Relaxed structures: P-6m2 NbN(10-11) on Pmmn Cu3Sn(001)

4 cells of NbN(10-11) on 2 of Cu3Sn(001), with [11-2-3] along [100]; the film is strained by +4.1% and −0.9% in the plane and −0.8% along its normal. The learned potential PET-MAD placed the film on the substrate, for up to three pairs of terminations. DFT then relaxed up to 6 Å on each side of the interface, with the rest of the substrate held and the rest of the film rigid, and the same atoms of each slab alone.

The interface (36 Cu, 28 N, 28 Nb and 12 Sn atoms), relaxed in r2SCAN+rVV10:
104
Lattice="4.282 0 0 0 10.9189 0 0 0 40.32" pbc="T T F"
Sn 2.14 0.001 6.978
Sn 2.14 5.46 6.978
Cu 2.141 2.728 7.381
Cu 2.141 8.188 7.381
Cu 0.002 1.388 7.902
Cu 0 4.071 7.904
Cu 0.002 6.847 7.902
Cu 0 9.53 7.904
Cu 2.141 1.312 9.425
Cu 2.141 4.147 9.425
Cu 2.141 6.771 9.425
Cu 2.141 9.606 9.425
Cu 4.281 0.001 10.046
Cu 4.281 5.46 10.046
Sn 0.002 2.73 10.28
Sn 0.002 8.189 10.28
Sn 2.141 0 11.784
Sn 2.141 5.459 11.784
Cu 2.141 2.73 11.969
Cu 2.141 8.189 11.969
Cu 0 1.378 12.662
Cu 0 4.081 12.662
Cu 0 6.838 12.662
Cu 0 9.541 12.662
Cu 2.141 1.351 14.148
Cu 2.141 4.108 14.148
Cu 2.141 6.811 14.148
Cu 2.141 9.568 14.148
Cu 4.264 0.013 14.818
Cu 0.012 5.44 14.857
Sn 4.277 8.179 15.012
Sn 0.005 2.74 15.052
Sn 2.16 5.42 16.539
Sn 2.108 0.051 16.558
Cu 2.134 8.209 16.688
Cu 4.238 1.304 17.262
Cu 4.269 9.515 17.344
Cu 0.009 4.182 17.37
Cu 0.031 6.807 17.401
Cu 2.114 2.629 17.591
Cu 2.173 6.904 18.864
Cu 2.149 9.637 18.878
Cu 2.192 4.503 19.23
Sn 0.008 2.716 19.433
Cu 0.031 10.846 19.508
Sn 4.267 8.194 19.691
Cu 0.074 5.598 19.855
Cu 2.177 0.978 20.117
Nb 2.139 6.787 21.702
Nb 3.218 4.047 21.827
Nb 1.147 9.611 21.81
Nb 0.054 1.359 21.887
N 0.023 5.999 22.138
N 2.229 0.617 22.224
N 3.259 8.765 22.202
N 1.152 3.298 22.274
Nb 4.24 7.563 23.646
Nb 2.11 2.116 23.74
Nb 1.031 4.843 23.683
Nb 3.19 10.288 23.698
N 4.264 1.325 24.043
N 3.179 4.063 24.006
N 2.1 6.789 23.951
N 1.041 9.516 23.991
Nb 0.98 0.129 25.603
Nb 4.19 2.874 25.608
Nb 3.112 5.606 25.583
Nb 2.042 8.319 25.577
N 2.035 2.085 25.923
N 0.962 4.822 25.898
N 4.17 7.542 25.882
N 3.104 10.265 25.906
Nb 3.053 0.898 27.48
Nb 1.982 3.628 27.48
Nb 0.912 6.357 27.48
Nb 4.123 9.087 27.48
N 0.903 0.114 27.795
N 4.114 2.843 27.795
N 3.044 5.573 27.795
N 1.973 8.303 27.795
Nb 0.854 1.658 29.374
Nb 4.066 4.388 29.374
Nb 2.995 7.118 29.374
Nb 1.925 9.848 29.374
N 2.972 0.873 29.682
N 1.902 3.603 29.682
N 0.831 6.332 29.682
N 4.043 9.062 29.682
Nb 2.918 2.415 31.285
Nb 1.847 5.144 31.285
Nb 0.777 7.874 31.285
Nb 3.988 10.604 31.285
N 0.776 1.632 31.582
N 3.987 4.362 31.582
N 2.917 7.091 31.582
N 1.846 9.821 31.582
Nb 1.871 0.466 33.138
Nb 0.801 3.196 33.138
Nb 4.012 5.926 33.138
Nb 2.942 8.655 33.138
N 2.716 2.352 33.386
N 1.645 5.082 33.386
N 0.575 7.811 33.386
N 3.786 10.541 33.386

The strained slab of P-6m2 NbN(10-11) alone (28 N and 28 Nb atoms), relaxed in r2SCAN+rVV10:
56
Lattice="4.282 0 0 0 10.9189 0 0 0 25.6" pbc="T T F"
Nb 0.025 1.362 7.023
Nb 3.236 4.092 7.023
Nb 2.165 6.822 7.023
Nb 1.095 9.552 7.023
N 2.203 0.575 7.337
N 1.133 3.305 7.337
N 0.061 6.034 7.338
N 3.273 8.764 7.338
Nb 2.107 2.112 8.856
Nb 1.036 4.841 8.856
Nb 4.247 7.571 8.856
Nb 3.177 10.301 8.856
N 4.254 1.336 9.147
N 3.183 4.065 9.147
N 2.113 6.795 9.147
N 1.042 9.525 9.147
Nb 0.969 0.138 10.757
Nb 4.18 2.868 10.757
Nb 3.109 5.598 10.757
Nb 2.039 8.328 10.757
N 2.029 2.086 11.067
N 0.958 4.816 11.067
N 4.169 7.545 11.067
N 3.099 10.275 11.067
Nb 3.047 0.9 12.644
Nb 1.976 3.63 12.644
Nb 0.906 6.359 12.644
Nb 4.117 9.089 12.644
N 0.897 0.116 12.959
N 4.108 2.845 12.959
N 3.038 5.575 12.959
N 1.967 8.305 12.959
Nb 0.849 1.66 14.538
Nb 4.06 4.39 14.538
Nb 2.99 7.12 14.538
Nb 1.919 9.85 14.538
N 2.967 0.875 14.845
N 1.896 3.605 14.845
N 0.826 6.334 14.845
N 4.037 9.064 14.845
Nb 2.912 2.417 16.449
Nb 1.842 5.146 16.449
Nb 0.771 7.876 16.449
Nb 3.983 10.606 16.449
N 0.77 1.634 16.746
N 3.982 4.364 16.746
N 2.911 7.093 16.746
N 1.841 9.823 16.746
Nb 1.866 0.468 18.302
Nb 0.795 3.198 18.302
Nb 4.007 5.928 18.302
Nb 2.936 8.657 18.302
N 2.71 2.354 18.55
N 1.64 5.083 18.55
N 0.569 7.813 18.55
N 3.781 10.543 18.55
